Relaxed structures: InAs/Zn0.5Cd0.5Se0.5625Te0.4375 on InAs(110)

Each layer is strained to the substrate's lattice, and an alloy is one quasirandom cell.

Bulk Zn0.5Cd0.5Se0.5625Te0.4375, strained in its (110) plane (8 Cd, 9 Se, 7 Te and 8 Zn atoms), relaxed in r2SCAN+rVV10:
32
Lattice="8.6069 0 0 0 12.172 0 0 0 8.5531" pbc="T T T"
Zn 4.165 0.035 0.934
Te 6.412 4.549 0.943
Se 2.114 10.81 0.918
Zn 0.142 0.14 1.004
Zn 4.251 6.01 1.031
Cd 0.053 6.243 1.037
Te 6.49 10.917 1.05
Te 2.186 4.411 1.065
Se 0.159 1.432 3.11
Cd 6.529 2.842 3.141
Te 4.262 7.541 3.146
Te 4.165 1.348 3.236
Cd 2.126 9.36 3.175
Zn 2.087 2.944 3.276
Se 0.047 7.703 3.258
Cd 6.488 9.226 3.28
Cd 0.037 0.05 5.393
Se 2.072 4.25 5.369
Te 6.522 4.403 5.445
Cd 4.154 5.87 5.381
Cd 0.15 6.109 5.389
Se 6.367 10.836 5.378
Se 2.24 10.715 5.484
Zn 4.271 12.139 5.499
Zn 2.154 2.884 7.438
Se 0.156 7.8 7.441
Cd 6.503 9.169 7.424
Se 4.27 1.49 7.47
Zn 6.438 2.815 7.519
Te 4.153 7.648 7.544
Zn 2.095 9.306 7.499
Se 0.022 1.584 7.572

A superlattice of the two layers (32 As, 16 Cd, 32 In, 18 Se, 14 Te and 16 Zn atoms), relaxed in r2SCAN:
128
Lattice="8.6069 0 0 0 12.172 0 0 0 34.32" pbc="T T T"
As 2.155 4.446 0.923
As 6.464 4.478 0.976
As 2.136 10.647 0.974
In 0.026 5.988 1.072
As 6.464 10.717 1.073
In 4.279 12.158 1.107
In 0.02 0.003 1.176
In 4.294 5.944 1.176
In 2.148 9.142 3.139
As 4.298 1.567 3.204
In 2.145 3.084 3.177
In 6.458 3.089 3.202
As 4.302 7.609 3.21
As 8.603 7.604 3.156
In 6.453 9.151 3.177
As 0.001 1.571 3.266
In 4.298 0.009 5.335
As 2.15 4.597 5.339
In 8.603 6.117 5.342
As 2.151 10.646 5.318
As 6.449 10.651 5.348
As 6.449 4.597 5.359
In 4.299 6.122 5.384
In 8.606 12.17 5.375
As 4.296 1.532 7.491
As 8.605 1.532 7.517
In 2.147 3.059 7.483
In 6.451 3.053 7.492
As 4.297 7.637 7.532
As 8.604 7.637 7.496
In 2.148 9.158 7.494
In 6.45 9.154 7.508
As 2.143 4.579 9.641
As 6.453 4.587 9.634
In 8.604 6.109 9.645
In 4.295 0.028 9.66
In 8.604 0.029 9.682
In 4.295 6.099 9.67
As 2.146 10.674 9.653
As 6.451 10.682 9.652
As 8.598 1.548 11.837
As 4.301 1.564 11.806
In 2.142 3.073 11.803
In 6.455 3.084 11.79
As 4.301 7.619 11.821
As 8.599 7.613 11.809
In 2.145 9.136 11.795
In 6.451 9.145 11.785
As 2.159 10.699 13.92
As 6.436 10.685 13.917
In 8.599 0.02 13.993
In 4.3 0.051 13.964
As 2.152 4.603 13.958
As 6.445 4.592 13.952
In 4.297 6.136 14.003
In 8.603 6.119 13.992
In 6.446 2.933 15.989
In 2.153 2.973 16.01
In 6.428 9.097 16.001
In 2.163 9.154 16.029
As 0.01 7.682 16.107
As 0.014 1.482 16.178
As 4.281 1.458 16.185
As 4.276 7.599 16.193
Zn 4.266 6.145 18.132
Zn 4.17 0.028 18.155
Zn 0.133 0.123 18.18
Te 6.401 4.62 18.25
Se 2.123 10.777 18.198
Te 6.481 10.836 18.247
Cd 0.041 6.316 18.306
Te 2.205 4.519 18.414
Se 0.161 1.398 20.315
Cd 6.525 2.797 20.367
Te 4.263 7.542 20.353
Te 4.164 1.31 20.477
Zn 2.091 2.918 20.534
Cd 6.486 9.207 20.536
Cd 2.131 9.344 20.467
Se 0.048 7.705 20.569
Cd 0.036 0.05 22.625
Se 2.079 4.229 22.619
Cd 4.166 5.849 22.577
Se 6.371 10.832 22.618
Te 6.525 4.368 22.675
Cd 0.148 6.079 22.665
Se 2.24 10.721 22.748
Zn 4.274 12.134 22.749
Se 4.277 1.48 24.721
Zn 2.158 2.872 24.685
Te 4.157 7.629 24.748
Se 0.16 7.783 24.705
Cd 6.507 9.154 24.663
Zn 2.098 9.293 24.744
Se 0.026 1.571 24.814
Zn 6.444 2.806 24.769
Zn 4.172 0.022 26.73
Se 2.122 10.796 26.714
Zn 0.142 0.119 26.796
Te 6.421 4.529 26.753
Zn 4.269 6.003 26.797
Te 6.492 10.897 26.847
Te 2.201 4.403 26.853
Cd 0.06 6.226 26.852
Se 0.162 1.415 28.895
Te 4.266 7.528 28.917
Te 4.164 1.318 29.038
Cd 6.526 2.817 28.957
Zn 2.092 2.923 29.048
Cd 2.134 9.35 28.972
Se 0.049 7.7 29.06
Cd 6.485 9.218 29.091
Se 2.067 4.221 31.14
Cd 4.161 5.814 31.12
Cd 0.039 0.042 31.182
Cd 0.15 6.079 31.157
Se 6.38 10.809 31.206
Te 6.531 4.378 31.261
Se 2.225 10.676 31.295
Zn 4.269 12.099 31.294
Se 4.292 1.54 33.221
Te 4.193 7.645 33.243
Se 0.011 1.611 33.346
Zn 2.158 2.966 33.292
Se 0.147 7.676 33.28
Zn 2.082 9.244 33.318
Cd 6.55 9.185 33.3
Zn 6.447 2.911 33.431
